Relaxed surfaces of Sn2ZrN4 (Imma)

Miller indices refer to the conventional cell with roughly a = 6.4 Å, b = 6.4 Å, c = 9.1 Å. A slab's termination, or an adsorbate's site, needn't be the most stable one. Unless it was free, the lattice is the bulk crystal's, which may come from another functional.

A (001) slab (48 N, 24 Sn and 12 Zr atoms), relaxed in r2SCAN+rVV10 with the first 30 atoms held:
84
Lattice="6.4126 0 0 0 12.8222 0 0 0 28.6146" pbc="T T F"
Sn 4.809 3.206 12.038
Sn 4.809 9.617 12.038
N 0.114 0 13.095
N 3.092 0 13.095
Zr 1.603 1.603 13.145
Zr 1.603 4.808 13.145
N 0.114 6.411 13.095
N 3.092 6.411 13.095
Zr 1.603 8.014 13.145
Zr 1.603 11.219 13.145
N 0.114 3.206 13.196
N 3.092 3.206 13.196
N 0.114 9.617 13.196
N 3.092 9.617 13.196
Sn 4.809 0 14.252
Sn 4.809 6.411 14.252
N 1.603 1.72 15.364
Sn 0 3.206 15.414
Sn 3.206 3.206 15.414
N 1.603 4.692 15.364
N 1.603 8.131 15.364
Sn 0 9.617 15.414
Sn 3.206 9.617 15.414
N 1.603 11.103 15.364
N 4.809 1.72 15.465
N 4.809 4.692 15.465
N 4.809 8.131 15.465
N 4.809 11.103 15.465
Sn 1.603 0 16.576
Sn 1.603 6.411 16.576
Sn 1.603 0.001 7.427
N 4.136 6.411 7.804
N 5.483 6.411 7.804
N 3.329 0 8.633
N 6.29 0 8.633
N 3.347 3.141 8.555
N 6.272 3.141 8.555
N 3.347 9.681 8.554
N 6.271 9.681 8.554
Zr 4.809 1.59 8.723
Zr 4.809 4.564 8.659
Zr 4.809 8.258 8.659
Zr 4.809 11.232 8.722
Sn 1.603 3.167 9.619
Sn 1.603 9.655 9.618
N 4.809 1.484 10.828
N 1.603 4.959 10.81
N 4.809 4.957 10.759
N 1.603 7.864 10.81
N 4.809 7.865 10.759
N 4.809 11.338 10.828
Sn 0.024 0 10.894
Sn 3.182 0 10.894
N 1.603 1.49 10.897
N 1.603 11.331 10.897
Sn -0.001 6.411 10.968
Sn 3.207 6.411 10.968
N 3.306 3.208 17.637
N 6.312 3.208 17.637
N 3.305 9.615 17.594
N 6.314 9.615 17.594
N 3.317 6.442 17.66
N 6.302 6.442 17.66
Zr 4.809 8.018 17.74
Zr 4.809 11.219 17.727
N 3.318 12.792 17.66
N 6.301 12.792 17.66
Zr 4.809 1.63 17.829
Zr 4.809 4.783 17.837
Sn 1.603 9.617 18.828
Sn 1.603 3.206 18.923
Sn 0.071 6.44 19.849
Sn 3.135 6.44 19.849
Sn 0.07 12.793 19.846
Sn 3.136 12.793 19.846
N 4.809 1.227 19.878
N 4.809 5.185 19.88
N 4.809 7.967 19.898
N 4.809 11.266 19.894
N 1.603 1.409 19.981
N 1.603 5.002 19.984
N 1.603 11.339 20.048
N 1.603 7.895 20.05
Sn 4.809 9.62 21.233

A (110) slab (48 N, 24 Sn and 12 Zr atoms), relaxed in r2SCAN+rVV10:
84
Lattice="9.0677 0 0 0 9.0764 0 0 0 28.6016" pbc="T T F"
Sn 0.847 1.305 7.41
N 3.021 3.273 7.876
N 6.696 2.252 8.541
N 2.108 6.887 8.49
N 4.629 0.101 8.617
Zr 4.621 2.116 8.647
N 0.036 4.672 8.61
Zr 8.99 6.763 8.625
N 8.935 0.036 8.745
N 2.328 2.216 8.668
Sn 2.1 4.857 8.748
N 6.966 7.094 8.73
Sn 6.765 0.119 8.811
Sn 7.909 3.404 9.721
Sn 3.403 7.922 9.676
Zr 6.72 6.783 10.723
Zr 2.184 2.183 10.819
N 4.456 2.382 10.769
N 2.35 4.469 10.82
N 8.958 6.826 10.78
N 4.531 6.678 10.945
N 6.854 9.042 10.939
Sn 9.044 9.031 10.909
N 2.185 0.033 10.966
N 0.057 2.244 10.983
N 6.64 4.583 10.962
Sn 4.462 4.484 11.125
Sn 1.128 5.731 12.037
Sn 5.67 1.224 12.064
N 2.204 2.252 13.044
N 0.094 0.065 13.069
N 6.716 6.766 13.054
Sn 2.262 0.026 13.153
Zr 0 2.298 13.158
N 4.609 4.621 13.193
Sn 6.829 4.606 13.167
Zr 4.562 6.885 13.151
N 4.437 9.073 13.237
N 6.878 2.394 13.265
N 8.997 4.519 13.253
N 2.342 6.88 13.256
Sn 3.383 3.363 14.35
Sn 7.956 7.902 14.252
N 8.997 2.342 15.346
N 4.461 6.932 15.337
N 2.342 9.057 15.349
Sn 4.509 0.068 15.435
N 6.729 0.083 15.409
N 6.901 4.535 15.365
Sn 0.008 4.565 15.448
Zr 2.271 6.837 15.443
N 4.622 2.228 15.548
Zr 6.776 2.346 15.451
N 2.176 4.603 15.532
N 0.067 6.79 15.558
Sn 5.669 5.762 16.538
Sn 1.142 1.193 16.564
Sn 6.876 9.022 17.477
N 4.698 0.045 17.64
N 0.086 4.571 17.636
N 2.213 6.782 17.619
N 6.807 2.14 17.657
Sn 2.294 4.493 17.693
N 4.484 4.504 17.663
N 2.38 2.287 17.821
Zr 0.087 6.721 17.782
N 6.882 6.92 17.832
N 8.988 9.007 17.781
Zr 4.618 2.245 17.879
Sn 7.936 3.384 18.926
Sn 3.429 7.942 18.881
Sn 4.573 4.657 19.79
Sn 0.171 0.319 19.853
N 4.372 2.556 19.871
N 2.403 4.574 19.856
N 9.01 6.754 19.934
N 2.234 0.134 19.991
Zr 2.348 2.225 19.977
N 6.71 4.639 19.985
Zr 6.718 6.654 19.955
N 0.163 2.349 20.111
N 4.642 6.79 20.06
N 8.317 7.811 20.726
Sn 1.424 5.843 21.191

A (121) slab (64 N, 32 Sn and 16 Zr atoms), relaxed in r2SCAN+rVV10 with the first 44 atoms held:
112
Lattice="11.1066 0 0 -3.6936 12.2866 0 0 0 25.9546" pbc="T T F"
Zr 3.708 2.796 11
Sn 9.261 2.796 11
Sn 2.784 5.868 11
Zr 1.861 8.939 11
Sn 7.414 8.939 11
Sn 0.937 12.011 11
Sn 6.498 5.333 11.35
Sn 4.651 11.476 11.35
N 5.505 1.685 11.571
N 3.658 7.829 11.571
N -0.076 1.753 11.749
N 4.513 4.738 11.718
N -1.922 7.897 11.749
N 2.666 10.882 11.718
N -0.906 4.658 11.765
N -2.753 10.801 11.765
Zr 0.932 3.634 12.367
Zr -0.915 9.778 12.367
N 8.458 2.53 13.016
N 2.771 2.611 12.969
N 1.94 5.515 12.986
N 6.611 8.674 13.016
N 0.924 8.754 12.969
N 0.093 11.659 12.986
N 7.466 5.583 13.163
N 5.619 11.727 13.163
Sn 6.473 1.936 13.384
Sn 4.627 8.079 13.384
Sn 10.187 1.401 13.734
Sn 3.71 4.473 13.734
Zr 9.263 4.473 13.734
Sn 8.34 7.544 13.734
Sn 1.863 10.616 13.734
Zr 7.416 10.616 13.734
Sn 2.793 0.866 14.084
Sn 0.946 7.01 14.084
N -0.046 3.362 14.306
N -1.893 9.505 14.306
N 6.496 0.191 14.5
N 0.809 0.271 14.453
N 5.48 3.43 14.483
N 4.649 6.334 14.5
N -1.038 6.415 14.453
N 3.633 9.573 14.483
N 0.38 10.758 7.359
N 6.68 5.41 7.581
N 4.495 11.505 7.73
N 7.653 2.411 7.84
N 5.835 8.537 7.849
Sn 2.5 10.862 8.023
Sn 3.616 0.819 8.064
Sn 4.879 4.829 8.216
Sn 1.73 7.221 8.162
Zr 9.106 1.004 8.255
Zr 7.414 7.24 8.286
Sn 8.366 4.291 8.425
Sn 6.336 10.465 8.384
Sn 0.931 3.733 8.62
Sn -0.835 9.835 8.672
N 10.987 0.02 8.761
N 9.243 6.192 8.793
N -2.779 9.285 8.907
N 4.604 3.037 9.034
N 10.111 3.093 9.031
N 3.602 6.248 8.963
N 2.716 9.061 9.007
N 5.463 0.182 9.095
Zr 6.473 2.021 9.489
Zr 4.622 8.142 9.481
N 2.859 0.804 10.192
N 8.316 0.945 10.244
N 6.492 7.08 10.203
N 7.496 3.87 10.337
N 1.033 6.981 10.253
N 5.643 9.973 10.347
N 1.924 3.925 10.508
N 0.088 10.06 10.507
Sn 0.867 0.25 10.567
Sn -0.947 6.387 10.614
Zr 6.368 5.374 15.21
Zr 4.628 11.409 15.182
N 9.37 1.035 15.816
N 2.894 4.149 15.805
N 8.373 4.369 15.795
N 7.557 7.184 15.787
N 1.01 10.318 15.849
N 6.556 10.517 15.821
N 1.867 7.226 15.995
N 3.705 1.106 16.056
Sn 0.905 3.626 16.124
Sn -0.958 9.668 16.177
Zr 5.696 0.006 16.409
Sn 0.119 0.052 16.422
Sn 4.706 3.086 16.391
Sn -1.689 6.234 16.44
Sn 2.825 9.124 16.361
Sn 6.317 8.621 16.531
Sn 8.131 2.529 16.559
Zr 3.706 6.102 16.897
N 3.519 11.084 16.894
N 5.437 4.913 16.989
N 4.524 8.108 17.113
N 6.316 1.884 17.173
N -0.114 5.039 17.213
N -1.853 11.31 17.249
N 0.948 1.847 17.272
N -0.912 7.992 17.357
Zr 2.565 0.809 17.716
Zr 0.845 6.713 17.843
N 2.576 6.184 18.526
N 3.619 1.552 19.846
N 4.093 2.029 20.71

A (100) slab (32 N, 16 Sn and 8 Zr atoms), relaxed in r2SCAN+rVV10 with the first 28 atoms held:
56
Lattice="6.4126 0 0 0 9.0764 0 0 0 26.3363" pbc="T T F"
N 4.809 4.488 10.706
N 1.603 4.589 10.706
Zr 4.809 2.269 10.822
Zr 1.603 6.807 10.822
N 4.809 0.05 10.939
N 1.603 9.026 10.939
Sn 0 0 12.425
Sn 3.206 0 12.425
N 3.32 2.219 12.425
N 6.299 2.219 12.425
Sn 1.603 3.376 12.425
Sn 4.809 5.7 12.425
N 0.114 6.858 12.425
N 3.092 6.858 12.425
N 4.809 0.05 13.911
N 1.603 9.026 13.911
Zr 4.809 2.269 14.028
Zr 1.603 6.807 14.028
N 4.809 4.488 14.145
N 1.603 4.589 14.145
Sn 1.603 1.162 15.631
N 3.32 2.32 15.631
N 6.299 2.32 15.631
Sn 0 4.538 15.631
Sn 3.206 4.538 15.631
N 0.114 6.757 15.631
N 3.092 6.757 15.631
Sn 4.809 7.914 15.631
N 5.939 0.324 6.675
N 0.474 8.753 6.675
Zr 4.836 2.237 7.712
Zr 1.576 6.84 7.712
N 4.826 4.255 7.774
N 1.586 4.821 7.774
Sn 1.685 0.941 9.096
N 6.304 2.156 9.09
Sn 0 4.538 9.14
Sn 3.206 4.538 9.136
N 0.109 6.921 9.09
Sn 4.728 8.135 9.096
N 3.356 2.265 9.16
N 3.056 6.812 9.16
N 4.809 0.15 17.21
N 1.603 4.546 17.165
N 4.81 4.531 17.165
N 1.604 8.927 17.21
Zr 4.808 2.426 17.398
Zr 1.605 6.65 17.398
Sn 0 0 18.516
Sn 3.206 0 18.518
N 3.259 2.013 18.847
N 3.154 7.063 18.847
N 6.351 2.01 18.851
Sn 1.597 3.234 18.898
Sn 4.816 5.842 18.898
N 0.062 7.066 18.851

A (100) slab (64 N, 32 Sn and 16 Zr atoms), relaxed in r2SCAN+rVV10:
112
Lattice="6.4126 0 0 0 18.1528 0 0 0 27.8222" pbc="T T F"
N 3.259 2.541 7.443
N 6.36 2.541 7.443
N 0.052 6.536 7.443
N 3.154 6.536 7.443
Sn 1.603 1.53 7.996
Sn 0 4.538 7.953
Sn 3.206 4.538 7.953
Sn 4.809 7.546 7.996
Zr 4.809 2.033 8.886
Zr 1.603 7.043 8.886
N 4.809 9.244 9.091
N 1.603 13.633 9.085
N 4.809 13.596 9.085
N 1.603 17.986 9.091
N 4.809 4.407 9.231
N 1.603 4.669 9.231
Zr 4.809 11.713 9.211
Zr 1.603 15.516 9.211
N 4.809 0.083 9.311
N 1.603 8.994 9.311
N 3.284 2.176 10.638
N 6.334 2.176 10.638
N 0.078 6.9 10.638
N 3.128 6.9 10.638
Sn 0.01 9.156 10.668
Sn 3.197 9.156 10.668
N 3.355 11.331 10.682
N 6.264 11.331 10.682
Sn 1.603 12.473 10.7
Sn 4.809 14.756 10.7
N 0.149 15.898 10.682
N 3.058 15.898 10.682
Sn 3.216 18.073 10.668
Sn 6.403 18.073 10.668
Sn 1.603 3.34 10.878
Sn 4.809 5.736 10.878
N 4.809 9.139 12.139
N 1.603 18.09 12.139
N 4.809 0.024 12.219
Zr 4.809 2.228 12.171
Zr 1.603 6.849 12.171
N 1.603 9.052 12.219
Zr 4.809 11.326 12.41
N 4.809 13.559 12.441
N 1.603 13.67 12.441
Zr 1.603 15.903 12.41
N 4.809 4.445 12.469
N 1.603 4.631 12.469
Sn 1.603 1.143 13.876
N 3.319 2.309 13.87
N 6.3 2.309 13.87
Sn 0 4.538 13.933
Sn 3.206 4.538 13.933
N 0.112 6.767 13.87
N 3.094 6.767 13.87
Sn 4.809 7.934 13.876
Sn 1.603 10.219 13.946
Sn 0 13.615 13.89
Sn 3.206 13.615 13.89
Sn 4.809 17.01 13.946
N 3.319 11.386 13.952
N 6.3 11.386 13.952
N 0.112 15.843 13.952
N 3.094 15.843 13.952
Zr 4.809 2.249 15.412
N 4.809 4.483 15.381
N 1.603 4.594 15.381
Zr 1.603 6.827 15.412
N 4.809 13.522 15.354
N 1.603 13.707 15.354
N 4.809 9.1 15.604
N 1.603 18.129 15.604
N 4.809 0.063 15.683
N 1.603 9.014 15.683
Zr 4.809 11.304 15.652
Zr 1.603 15.925 15.652
Sn 1.603 12.417 16.944
Sn 4.809 14.812 16.944
N 3.355 2.255 17.14
N 6.264 2.255 17.14
Sn 1.603 3.397 17.122
Sn 4.809 5.68 17.122
N 0.149 6.822 17.14
N 3.058 6.822 17.14
Sn 0.01 0.08 17.154
Sn 3.197 0.08 17.154
Sn 3.216 8.997 17.154
Sn 6.403 8.997 17.154
N 3.284 11.252 17.184
N 6.334 11.252 17.184
N 0.078 15.977 17.184
N 3.128 15.977 17.184
N 4.809 9.159 18.512
N 1.603 18.07 18.512
Zr 4.809 2.636 18.611
Zr 1.603 6.44 18.611
N 4.809 13.484 18.591
N 1.603 13.745 18.591
N 4.809 0.167 18.731
N 4.809 4.52 18.738
N 1.603 4.556 18.738
N 1.603 8.909 18.731
Zr 4.809 11.11 18.936
Zr 1.603 16.119 18.936
Sn 1.603 10.607 19.827
Sn 4.809 16.623 19.827
Sn 0 13.615 19.869
Sn 3.206 13.615 19.869
N 3.259 11.617 20.38
N 6.36 11.617 20.38
N 0.052 15.612 20.38
N 3.154 15.612 20.38
